Relaxed point defects in Sb2Zn4O9 (P-3c1)

Each is one defect in a periodic cell, named by the atoms that it adds and removes. Nearby atoms may have rearranged, and its site needn't be the most stable one. Unless it was free, the lattice is the bulk crystal's, which may come from another functional.

Sb in place of one Zn atom (O72Sb17Zn31, charge +3), loosely relaxed in r2SCAN:
120
Lattice="10.4114 0 0 5.2057 9.0165 0 0 0 13.9951" pbc="T T T"
Sb 10.41 3.005 0.08
Zn 5.214 3.02 0.306
Zn 7.791 7.514 0.307
Zn 13.023 7.498 0.307
O 11.27 1.547 1.127
O 8.72 2.99 1.13
O 11.243 4.479 1.127
O 3.434 0.135 1.221
O 8.625 0.143 1.205
O 6.208 1.466 1.219
O 3.372 2.889 1.206
O 6.087 4.635 1.195
O 3.571 5.936 1.195
O 8.825 5.985 1.206
O 11.18 7.415 1.221
O 5.958 7.462 1.196
Sb 5.206 0 2.017
Sb 2.63 4.47 2.027
Sb 7.827 4.552 2.028
Sb 15.57 9.011 2.028
Zn 5.205 6.011 2.678
Zn 2.661 1.498 2.763
Zn 7.776 1.456 2.758
Zn 10.385 6.065 2.762
O 1.453 0.039 3.45
O 7.115 3.23 3.449
O 12.253 5.748 3.449
O 4.507 1.291 3.503
O 9.656 1.288 3.489
O 1.864 3.21 3.488
O 4.081 4.497 3.503
O 9.301 4.519 3.49
O 7.078 5.795 3.503
O 14.867 7.741 3.503
O 9.644 7.767 3.503
O 11.878 8.978 3.503
Zn 5.229 3.012 4.349
Zn 10.41 3.006 4.347
Zn 7.792 7.532 4.349
Zn 13.006 7.491 4.348
Sb 5.206 0.001 5.009
Sb 10.397 0.007 5.003
Sb 2.603 4.493 5.003
Sb 7.821 4.517 5.004
O 5.988 1.589 5.789
O 11.184 1.587 5.792
O 3.578 3.04 5.811
O 8.795 3.046 5.793
O 6.056 4.383 5.778
O 11.254 4.385 5.793
O 8.592 6.089 5.812
O 13.781 6.09 5.777
O 11.395 7.546 5.788
O 6.19 7.562 5.777
O 8.646 8.901 5.79
O 13.858 8.906 5.813
Zn 2.598 1.497 6.712
Zn 7.806 1.51 6.712
Zn 5.206 6.011 6.696
Zn 10.419 6.01 6.712
Zn 5.205 3 7.278
Zn 10.411 3.005 7.253
Zn 7.811 7.515 7.279
Zn 13.01 7.515 7.278
O 1.759 0.119 8.194
O 6.967 0.123 8.191
O 4.218 1.463 8.193
O 7.033 2.922 8.195
O 4.372 4.626 8.205
O 6.82 5.981 8.207
O 12.03 5.971 8.194
O 4.424 7.422 8.206
O 9.638 7.428 8.192
O 9.455 1.481 8.257
O 1.798 2.937 8.257
O 9.57 4.595 8.257
Sb 5.206 -0.001 8.984
Sb 2.618 4.529 8.995
Sb 7.782 4.509 8.996
Sb 5.217 8.991 8.996
Zn 2.642 1.493 9.632
Zn 7.782 1.472 9.633
Zn 10.398 6.049 9.632
Zn 5.206 6.01 9.663
O 8.961 0.031 10.542
O 0.774 1.26 10.516
O 5.936 1.284 10.487
O 3.299 3.236 10.542
O 8.514 3.206 10.517
O 6.329 4.498 10.514
O 11.535 4.548 10.515
O 8.56 5.747 10.542
O 13.746 5.793 10.514
O 5.953 7.739 10.514
O 11.158 7.741 10.486
O 8.934 9.006 10.486
Zn 10.412 3.005 10.639
Zn 5.189 3.003 11.332
Zn 7.818 7.5 11.332
Zn 13.02 7.527 11.332
Sb 5.205 -0.001 11.947
Sb 7.795 4.491 11.992
Sb 13.006 4.527 11.992
Sb 5.226 9.013 11.991
O 4.483 1.587 12.791
O 6.854 3.04 12.834
O 4.334 4.373 12.821
O 7.058 6.075 12.819
O 12.22 6.068 12.832
O 9.397 7.596 12.791
O 14.636 7.582 12.82
O 12.148 8.846 12.791
O 6.954 8.922 12.833
O 9.615 1.614 12.868
O 12.011 3.011 12.867
O 9.604 4.389 12.87
Zn 2.738 1.437 13.721
Zn 7.684 1.416 13.719
Zn 5.206 6.011 13.702
Zn 10.4 6.161 13.722

Sb in place of one Zn atom (O72Sb17Zn31, charge +1), loosely relaxed in r2SCAN:
120
Lattice="10.4114 0 0 5.2057 9.0165 0 0 0 13.9951" pbc="T T T"
Sb 10.41 3.004 0.136
Zn 5.213 3.023 0.295
Zn 7.789 7.509 0.294
Zn 13.026 7.497 0.297
O 3.437 0.123 1.21
O 8.636 0.131 1.205
O 0.924 1.472 1.173
O 6.2 1.468 1.212
O 3.375 2.9 1.204
O 8.619 2.964 1.17
O 6.053 4.637 1.205
O 11.276 4.572 1.173
O 3.595 5.963 1.204
O 8.812 5.974 1.2
O 5.972 7.428 1.208
O 11.186 7.421 1.211
Sb 2.647 4.496 2.039
Sb 7.797 4.547 2.036
Sb 10.411 9.015 2.016
Sb 15.587 8.982 2.039
Zn 2.631 1.491 2.726
Zn 7.787 1.481 2.725
Zn 5.207 6.01 2.687
Zn 10.409 6.037 2.723
O 1.467 0.013 3.495
O 4.484 1.285 3.503
O 9.66 1.28 3.502
O 1.87 3.215 3.501
O 7.088 3.23 3.493
O 4.093 4.501 3.518
O 9.294 4.516 3.498
O 7.07 5.798 3.517
O 12.27 5.772 3.496
O 9.659 7.747 3.502
O 14.869 7.728 3.519
O 11.886 8.996 3.503
Zn 10.412 3.004 4.349
Zn 5.217 3.003 4.358
Zn 7.805 7.523 4.357
Zn 13.007 7.504 4.358
Sb 5.205 -0.001 4.993
Sb 10.406 0.004 5.007
Sb 2.601 4.501 5.005
Sb 7.817 4.508 5.005
O 5.983 1.582 5.795
O 11.186 1.589 5.803
O 3.582 3.043 5.814
O 8.798 3.043 5.802
O 6.055 4.384 5.799
O 11.251 4.383 5.802
O 8.588 6.088 5.811
O 13.785 6.089 5.801
O 6.19 7.559 5.804
O 11.394 7.553 5.798
O 8.651 8.897 5.795
O 13.858 8.901 5.813
Zn 2.601 1.499 6.709
Zn 7.806 1.506 6.708
Zn 5.206 6.01 6.705
Zn 10.415 6.011 6.709
Zn 5.206 3.005 7.282
Zn 10.411 3.006 7.271
Zn 7.807 7.516 7.282
Zn 13.014 7.514 7.283
O 1.757 0.123 8.194
O 6.965 0.124 8.187
O 4.219 1.462 8.184
O 9.44 1.472 8.219
O 1.813 2.933 8.221
O 7.033 2.926 8.189
O 4.37 4.631 8.197
O 9.567 4.614 8.221
O 6.819 5.979 8.195
O 12.03 5.972 8.19
O 4.426 7.427 8.199
O 9.636 7.432 8.186
Sb 5.204 0.001 8.987
Sb 2.614 4.52 8.995
Sb 7.792 4.513 8.996
Sb 5.208 9.004 8.998
Zn 2.623 1.501 9.631
Zn 7.793 1.486 9.63
Zn 10.402 6.032 9.629
Zn 5.205 6.013 9.653
O 8.944 0.012 10.505
O 0.758 1.269 10.502
O 5.941 1.285 10.479
O 3.326 3.235 10.502
O 8.522 3.214 10.495
O 6.322 4.504 10.497
O 11.538 4.538 10.498
O 8.55 5.773 10.504
O 13.751 5.797 10.499
O 5.952 7.736 10.498
O 11.154 7.736 10.477
O 8.929 9.014 10.479
Zn 10.409 3.011 10.889
Zn 5.196 3.003 11.326
Zn 7.813 7.509 11.327
Zn 13.015 7.522 11.328
Sb 5.204 0 11.944
Sb 2.618 4.527 11.985
Sb 7.783 4.513 11.979
Sb 5.212 8.996 11.982
O 4.474 1.587 12.783
O 9.602 1.588 12.824
O 6.842 3.043 12.816
O 12.038 3.019 12.825
O 4.365 4.382 12.81
O 9.586 4.405 12.817
O 7.035 6.098 12.806
O 12.227 6.079 12.818
O 9.402 7.589 12.782
O 14.627 7.555 12.809
O 6.955 8.915 12.818
O 12.151 8.856 12.782
Zn 2.72 1.442 13.715
Zn 7.695 1.431 13.712
Zn 5.205 6.012 13.72
Zn 10.405 6.141 13.712

Sb in place of one Zn atom (O72Sb17Zn31, charge +2, atomic moments summing to 0.8 μB), loosely relaxed in r2SCAN:
120
Lattice="10.4114 0 0 5.2057 9.0165 0 0 0 13.9951" pbc="T T T"
Sb 10.412 3.005 0.091
Zn 5.215 3.023 0.301
Zn 7.787 7.513 0.301
Zn 13.025 7.495 0.301
O 0.881 1.521 1.14
O 8.685 2.98 1.141
O 11.254 4.512 1.14
O 3.434 0.131 1.217
O 8.627 0.135 1.208
O 6.205 1.468 1.217
O 3.378 2.893 1.209
O 6.073 4.636 1.201
O 3.582 5.947 1.2
O 8.819 5.985 1.207
O 5.963 7.447 1.203
O 11.183 7.417 1.217
Sb 5.206 -0.001 2.014
Sb 2.631 4.481 2.03
Sb 7.817 4.546 2.03
Sb 15.58 9.003 2.031
Zn 2.649 1.494 2.744
Zn 7.78 1.466 2.741
Zn 5.206 6.01 2.678
Zn 10.396 6.054 2.742
O 1.461 0.029 3.469
O 4.497 1.289 3.503
O 9.655 1.287 3.495
O 1.866 3.209 3.494
O 7.104 3.228 3.468
O 4.086 4.498 3.508
O 9.302 4.519 3.494
O 7.076 5.798 3.508
O 12.258 5.759 3.47
O 14.867 7.736 3.508
O 9.65 7.757 3.502
O 11.882 8.986 3.502
Zn 10.411 3.005 4.343
Zn 5.225 3.008 4.35
Zn 7.797 7.529 4.35
Zn 13.006 7.495 4.35
Sb 5.206 0 4.997
Sb 10.402 0.007 4.998
Sb 2.6 4.496 4.997
Sb 7.819 4.512 4.996
O 5.985 1.586 5.793
O 11.185 1.588 5.799
O 3.577 3.043 5.816
O 8.796 3.045 5.799
O 6.055 4.382 5.786
O 11.252 4.384 5.799
O 8.59 6.085 5.816
O 13.782 6.09 5.786
O 11.394 7.549 5.794
O 6.192 7.56 5.787
O 8.649 8.899 5.793
O 13.86 8.905 5.817
Zn 2.598 1.497 6.711
Zn 7.806 1.51 6.712
Zn 5.205 6.011 6.699
Zn 10.419 6.01 6.712
Zn 5.205 3.001 7.28
Zn 10.411 3.005 7.254
Zn 7.811 7.515 7.28
Zn 13.011 7.515 7.28
O 1.759 0.119 8.192
O 6.966 0.124 8.191
O 4.217 1.462 8.189
O 9.453 1.48 8.249
O 1.799 2.937 8.25
O 7.032 2.924 8.192
O 4.372 4.629 8.202
O 9.569 4.597 8.25
O 6.818 5.98 8.201
O 12.03 5.971 8.191
O 4.425 7.423 8.203
O 9.638 7.429 8.19
Sb 5.205 0 8.991
Sb 2.618 4.529 9.005
Sb 7.782 4.512 9.005
Sb 5.215 8.993 9.005
Zn 2.639 1.496 9.633
Zn 7.783 1.474 9.634
Zn 10.398 6.046 9.634
Zn 5.205 6.011 9.665
O 8.954 0.022 10.527
O 0.772 1.263 10.509
O 5.936 1.285 10.485
O 3.312 3.235 10.525
O 8.513 3.206 10.508
O 6.324 4.501 10.511
O 11.533 4.548 10.508
O 8.555 5.759 10.527
O 13.749 5.797 10.511
O 5.953 7.736 10.511
O 11.158 7.74 10.484
O 8.932 9.008 10.485
Zn 10.409 3.007 10.652
Zn 5.192 3.004 11.335
Zn 7.815 7.504 11.335
Zn 13.019 7.525 11.335
Sb 5.204 -0.001 11.95
Sb 7.794 4.502 11.991
Sb 13.014 4.522 11.991
Sb 5.218 9.009 11.991
O 4.48 1.587 12.789
O 6.85 3.042 12.826
O 4.348 4.379 12.817
O 7.046 6.086 12.814
O 12.223 6.072 12.824
O 9.399 7.594 12.79
O 14.632 7.57 12.817
O 6.954 8.92 12.826
O 12.148 8.85 12.789
O 9.605 1.6 12.858
O 12.031 3.011 12.859
O 9.595 4.403 12.859
Zn 2.731 1.44 13.72
Zn 7.689 1.422 13.719
Zn 5.206 6.012 13.711
Zn 10.402 6.153 13.719
